Relaxed crystal structures

La2CoSb3 (P63/mmc), relaxed in r2SCAN+rVV10:
{"group": "P6_3/mmc", "cell": {"a": 4.198, "c": 21.728}, "sites": [["La", "4e", 0, 0, 0.1535], ["Co", "2a", 0, 0, 0], ["Sb", "2c", "1/3", "2/3", 0.25], ["Sb", "4f", "1/3", "2/3", 0.0501]]}

La2CoSb3 (P4mm), relaxed in r2SCAN+rVV10:
{"group": "P4mm", "cell": {"a": 4.484, "c": 16.656}, "sites": [["Co", "2c", 0.5, 0, 0], ["Sb", "1a", 0, 0, 0.0794], ["La", "1b", 0.5, 0.5, 0.1435], ["Sb", "2c", 0.5, 0, 0.2993], ["La", "1a", 0, 0, 0.4613], ["Sb", "1b", 0.5, 0.5, 0.4925], ["Sb", "1a", 0, 0, 0.6792], ["La", "1b", 0.5, 0.5, 0.675], ["La", "1a", 0, 0, 0.8717], ["Sb", "1b", 0.5, 0.5, 0.9202]]}

La2CoSb3 (P4/nmm), relaxed in r2SCAN+rVV10:
{"group": "P4/nmm", "origin": 1, "cell": {"a": 4.594, "c": 16.058}, "sites": [["Sb", "2a", 0, 0, 0], ["Co", "2c", 0, 0.5, 0.0617], ["Sb", "2c", 0, 0.5, 0.2121], ["La", "2c", 0, 0.5, 0.8247], ["La", "2c", 0, 0.5, 0.4059], ["Sb", "2c", 0, 0.5, 0.609]]}

La2CoSb3 (P4/nmm), relaxed in r2SCAN+rVV10:
{"group": "P4/nmm", "origin": 1, "cell": {"a": 4.511, "c": 98.314}, "sites": [["Co", "2a", 0, 0, 0], ["Sb", "2c", 0, 0.5, 0.0127], ["La", "2c", 0.5, 0, 0.0238], ["Sb", "4f", 0, 0, 0.0501], ["La", "2c", 0, 0.5, 0.0764], ["Sb", "2c", 0.5, 0, 0.0875], ["Co", "4f", 0, 0, 0.1002], ["Sb", "2c", 0, 0.5, 0.1128], ["La", "2c", 0.5, 0, 0.124], ["Sb", "4f", 0, 0, 0.1503], ["La", "2c", 0, 0.5, 0.1765], ["Sb", "2c", 0.5, 0, 0.1877], ["Co", "4f", 0, 0, 0.2003], ["Sb", "2c", 0, 0.5, 0.213], ["La", "2c", 0.5, 0, 0.2241], ["Sb", "4f", 0, 0, 0.2498], ["Co", "2c", 0.5, 0, 0.2607], ["La", "2c", 0, 0.5, 0.2793], ["Sb", "2c", 0.5, 0, 0.2855], ["Sb", "2c", 0, 0.5, 0.3157], ["La", "2c", 0.5, 0, 0.317], ["La", "2c", 0, 0.5, 0.3493], ["Sb", "2c", 0.5, 0, 0.3501], ["Sb", "2c", 0, 0.5, 0.3831], ["La", "2c", 0.5, 0, 0.3832], ["La", "2c", 0, 0.5, 0.4164], ["Sb", "2c", 0.5, 0, 0.4166], ["Sb", "2c", 0, 0.5, 0.4499], ["La", "2c", 0.5, 0, 0.4499], ["La", "2c", 0, 0.5, 0.4833], ["Sb", "2c", 0.5, 0, 0.4833]]}

La2CoSb3 (Pnma), relaxed in r2SCAN+rVV10:
{"group": "Pnma", "cell": {"a": 12.83, "b": 4.558, "c": 11.789}, "sites": [["La", "4c", 0.8324, 0.25, -0.0053], ["La", "4c", 0.0102, 0.25, 0.6808], ["Co", "4c", 0.2357, 0.25, 0.2098], ["Sb", "4c", 0.0418, 0.25, 0.1422], ["Sb", "4c", 0.3559, 0.25, 0.0411], ["Sb", "4c", 0.2469, 0.25, 0.8116]]}

La2GaSb3 (Pnma), no spin, relaxed in r2SCAN+rVV10:
{"group": "Pnma", "cell": {"a": 12.456, "b": 4.44, "c": 13.012}, "sites": [["La", "4c", 0.805, 0.25, -0.0066], ["La", "4c", -0.0288, 0.25, 0.6813], ["Ga", "4c", 0.2394, 0.25, 0.2119], ["Sb", "4c", 0.0451, 0.25, 0.1315], ["Sb", "4c", 0.3853, 0.25, 0.0603], ["Sb", "4c", 0.1989, 0.25, 0.8144]]}

La2CoSb3 (P-1), relaxed in r2SCAN+rVV10:
{"group": "P-1", "cell": {"a": 4.281, "b": 8.634, "c": 9.636, "alpha": 105.23, "beta": 90.67, "gamma": 90.79}, "sites": [["La", "2i", 0.2385, 0.4418, 0.2813], ["La", "2i", 0.2436, 0.9274, 0.2993], ["Co", "2i", 0.2355, 0.1328, 0.0179], ["Sb", "2i", 0.253, 0.2751, 0.5626], ["Sb", "2i", 0.2531, 0.8687, 0.8203], ["Sb", "2i", 0.3123, 0.6504, 0.0046]]}

La2CoSb3 (P4/nmm), relaxed in r2SCAN+rVV10:
{"group": "P4/nmm", "origin": 1, "cell": {"a": 4.523, "c": 97.154}, "sites": [["Co", "2a", 0, 0, 0], ["Sb", "2c", 0, 0.5, 0.0128], ["La", "2c", 0.5, 0, 0.024], ["Sb", "4f", 0, 0, 0.0506], ["La", "2c", 0, 0.5, 0.0772], ["Sb", "2c", 0.5, 0, 0.0884], ["Co", "4f", 0, 0, 0.1012], ["Sb", "2c", 0, 0.5, 0.114], ["La", "2c", 0.5, 0, 0.1252], ["Sb", "4f", 0, 0, 0.1518], ["La", "2c", 0, 0.5, 0.1784], ["Sb", "2c", 0.5, 0, 0.1895], ["Co", "4f", 0, 0, 0.2024], ["Sb", "2c", 0, 0.5, 0.2157], ["La", "2c", 0.5, 0, 0.2253], ["Co", "2c", 0, 0.5, 0.242], ["Sb", "4f", 0, 0, 0.2526], ["La", "2c", 0, 0.5, 0.2793], ["Sb", "2c", 0.5, 0, 0.2819], ["Sb", "2c", 0, 0.5, 0.3142], ["La", "2c", 0.5, 0, 0.3145], ["La", "2c", 0, 0.5, 0.3479], ["Sb", "2c", 0.5, 0, 0.3482], ["Sb", "2c", 0, 0.5, 0.3818], ["La", "2c", 0.5, 0, 0.3818], ["La", "2c", 0, 0.5, 0.4155], ["Sb", "2c", 0.5, 0, 0.4156], ["Sb", "2c", 0, 0.5, 0.4493], ["La", "2c", 0.5, 0, 0.4493], ["La", "2c", 0, 0.5, 0.4831], ["Sb", "2c", 0.5, 0, 0.4831]]}

La2CoSb3 (P21/m), relaxed in r2SCAN+rVV10:
{"group": "P2_1/m", "cell": {"a": 4.487, "b": 4.641, "c": 97.642, "beta": 89.17}, "sites": [["Co", "2a", 0, 0, 0], ["Co", "2e", 0.5219, 0.25, 0.0026], ["Co", "4f", 0.277, 0.9919, 0.0207], ["Co", "2e", 0.8025, 0.25, 0.0233], ["Co", "2e", 0.7602, 0.75, 0.0188], ["Sb", "2e", 0.398, 0.25, 0.0434], ["La", "2e", 0.8915, 0.75, 0.0504], ["Sb", "2e", 0.8819, 0.25, 0.0767], ["Sb", "2e", 0.3826, 0.75, 0.0769], ["La", "2e", 0.3737, 0.25, 0.1023], ["Sb", "2e", 0.871, 0.75, 0.1113], ["Sb", "2e", 0.8647, 0.25, 0.1308], ["La", "2e", 0.3618, 0.75, 0.1398], ["Sb", "2e", 0.3538, 0.25, 0.1653], ["Sb", "2e", 0.8538, 0.75, 0.1656], ["La", "2e", 0.8456, 0.25, 0.1912], ["Sb", "2e", 0.343, 0.75, 0.1995], ["Sb", "2e", 0.3361, 0.25, 0.2219], ["La", "2e", 0.8341, 0.75, 0.2281], ["Sb", "2e", 0.8258, 0.25, 0.2537], ["Sb", "2e", 0.3258, 0.75, 0.2539], ["La", "2e", 0.3177, 0.25, 0.2808], ["Sb", "2e", 0.8168, 0.75, 0.2838], ["Sb", "2e", 0.3072, 0.25, 0.3154], ["La", "2e", 0.807, 0.75, 0.3159], ["La", "2e", 0.2968, 0.25, 0.3489], ["Sb", "2e", 0.7967, 0.75, 0.3494], ["Sb", "2e", 0.2864, 0.25, 0.3826], ["La", "2e", 0.7864, 0.75, 0.3827], ["La", "2e", 0.276, 0.25, 0.4161], ["Sb", "2e", 0.776, 0.75, 0.4162], ["Sb", "2e", 0.2656, 0.25, 0.4497], ["La", "2e", 0.7656, 0.75, 0.4497], ["La", "2e", 0.2552, 0.25, 0.4832], ["Sb", "2e", 0.7552, 0.75, 0.4832]]}

La2CoSb3 (P-1), relaxed in r2SCAN+rVV10:
{"group": "P-1", "cell": {"a": 4.531, "b": 4.577, "c": 98.259, "alpha": 91.95, "beta": 88.71, "gamma": 89.57}, "sites": [["Co", "2i", 0.6509, 0.337, 0.0063], ["Co", "2i", 0.8687, 0.7909, 0.0034], ["Co", "2i", 0.3873, -0.0532, 0.0141], ["Co", "2i", 0.1556, 0.4919, 0.0181], ["Co", "2i", 0.9201, 0.06, 0.0244], ["Co", "2i", 0.6554, 0.6087, 0.0269], ["Sb", "2i", 0.4474, 0.1427, 0.0397], ["La", "2i", 0.9838, 0.6476, 0.0519], ["Sb", "2i", 0.9613, 0.1634, 0.0773], ["Sb", "2i", 0.4688, 0.6605, 0.0775], ["La", "2i", 0.4481, 0.1665, 0.1031], ["Sb", "2i", 0.9445, 0.6818, 0.1109], ["Sb", "2i", 0.9317, 0.0863, 0.1334], ["La", "2i", 0.4285, 0.6021, 0.1411], ["Sb", "2i", 0.4159, 0.1079, 0.1667], ["Sb", "2i", 0.9156, 0.6011, 0.1669], ["La", "2i", 0.9034, 0.1098, 0.1924], ["Sb", "2i", 0.3999, 0.625, 0.2005], ["Sb", "2i", 0.3861, 0.0344, 0.2231], ["La", "2i", 0.8835, 0.5476, 0.2296], ["Sb", "2i", 0.871, 0.0582, 0.2552], ["Sb", "2i", 0.371, 0.5573, 0.2553], ["La", "2i", 0.3581, 0.0812, 0.2819], ["Sb", "2i", 0.8568, 0.5848, 0.285], ["Sb", "2i", 0.3409, 0.1136, 0.3164], ["La", "2i", 0.8407, 0.6142, 0.3169], ["La", "2i", 0.3245, 0.1386, 0.3497], ["Sb", "2i", 0.8243, 0.6389, 0.3501], ["Sb", "2i", 0.3079, 0.1638, 0.3832], ["La", "2i", 0.8078, 0.6638, 0.3833], ["La", "2i", 0.2913, 0.1884, 0.4166], ["Sb", "2i", 0.7913, 0.6885, 0.4166], ["Sb", "2i", 0.2748, 0.2131, 0.4499], ["La", "2i", 0.7748, 0.7131, 0.45], ["La", "2i", 0.2583, 0.2377, 0.4833], ["Sb", "2i", 0.7583, 0.7377, 0.4833]]}

La2CoSb3 (P4mm), relaxed in r2SCAN+rVV10:
{"group": "P4mm", "cell": {"a": 4.501, "c": 98.541}, "sites": [["Co", "2c", 0.5, 0, 0], ["Sb", "1a", 0, 0, 0.0132], ["La", "1b", 0.5, 0.5, 0.0237], ["Sb", "2c", 0.5, 0, 0.0502], ["La", "1a", 0, 0, 0.0765], ["Sb", "1b", 0.5, 0.5, 0.0876], ["Co", "2c", 0.5, 0, 0.1003], ["Sb", "1a", 0, 0, 0.1129], ["La", "1b", 0.5, 0.5, 0.124], ["Sb", "2c", 0.5, 0, 0.1503], ["La", "1a", 0, 0, 0.1767], ["Sb", "1b", 0.5, 0.5, 0.1877], ["Co", "2c", 0.5, 0, 0.2004], ["Sb", "1a", 0, 0, 0.213], ["La", "1b", 0.5, 0.5, 0.2241], ["Sb", "2c", 0.5, 0, 0.2504], ["La", "1a", 0, 0, 0.2768], ["Sb", "1b", 0.5, 0.5, 0.2878], ["Co", "2c", 0.5, 0, 0.3005], ["Sb", "1a", 0, 0, 0.3131], ["La", "1b", 0.5, 0.5, 0.3242], ["Sb", "2c", 0.5, 0, 0.3505], ["La", "1a", 0, 0, 0.3769], ["Sb", "1b", 0.5, 0.5, 0.3879], ["Co", "2c", 0.5, 0, 0.4006], ["Sb", "1a", 0, 0, 0.4132], ["La", "1b", 0.5, 0.5, 0.4243], ["Sb", "2c", 0.5, 0, 0.4506], ["La", "1a", 0, 0, 0.477], ["Sb", "1b", 0.5, 0.5, 0.488], ["Co", "2c", 0.5, 0, 0.5007], ["Sb", "1a", 0, 0, 0.5134], ["La", "1b", 0.5, 0.5, 0.5243], ["Sb", "2c", 0.5, 0, 0.5506], ["La", "1a", 0, 0, 0.5778], ["Sb", "1b", 0.5, 0.5, 0.5816], ["Sb", "1a", 0, 0, 0.6128], ["La", "1b", 0.5, 0.5, 0.6134], ["La", "1a", 0, 0, 0.6461], ["Sb", "1b", 0.5, 0.5, 0.6467], ["Sb", "1a", 0, 0, 0.6797], ["La", "1b", 0.5, 0.5, 0.6797], ["La", "1a", 0, 0, 0.713], ["Sb", "1b", 0.5, 0.5, 0.7131], ["Sb", "1a", 0, 0, 0.7463], ["La", "1b", 0.5, 0.5, 0.7463], ["La", "1a", 0, 0, 0.7796], ["Sb", "1b", 0.5, 0.5, 0.7797], ["Sb", "1a", 0, 0, 0.813], ["La", "1b", 0.5, 0.5, 0.8129], ["La", "1a", 0, 0, 0.8461], ["Sb", "1b", 0.5, 0.5, 0.8463], ["Sb", "1a", 0, 0, 0.8797], ["La", "1b", 0.5, 0.5, 0.8794], ["La", "1a", 0, 0, 0.9125], ["Sb", "1b", 0.5, 0.5, 0.9132], ["Sb", "1a", 0, 0, 0.9462], ["La", "1b", 0.5, 0.5, 0.9456], ["La", "1a", 0, 0, 0.979], ["Sb", "1b", 0.5, 0.5, 0.9862]]}

LaSb2 (C2/m), no spin, relaxed in r2SCAN+rVV10:
{"group": "C2/m", "cell": {"a": 17.877, "b": 4.446, "c": 4.519, "beta": 93.85}, "sites": [["La", "4i", 0.1067, 0, 0.2286], ["Sb", "4i", 0.2491, 0, 0.7544], ["Sb", "4i", 0.4374, 0, 0.2919]]}

La2CoSb3 (Ibca), relaxed in r2SCAN+rVV10:
{"group": "Ibca", "cell": {"a": 6.435, "b": 6.428, "c": 64.889}, "sites": [["La", "8e", 0, 0.25, 0.0367], ["La", "8e", 0, 0.25, 0.1751], ["La", "8e", 0, 0.25, 0.2757], ["La", "8e", 0, 0.25, 0.3793], ["Co", "8d", 0.25, 0.0042, 0], ["Co", "8e", 0, 0.25, 0.0881], ["Sb", "8e", 0, 0.25, 0.1267], ["Sb", "8e", 0, 0.25, 0.2253], ["Sb", "8e", 0, 0.25, 0.3265], ["Sb", "8e", 0, 0.25, 0.4813], ["Sb", "16f", 0.163, 0.0858, 0.4263]]}
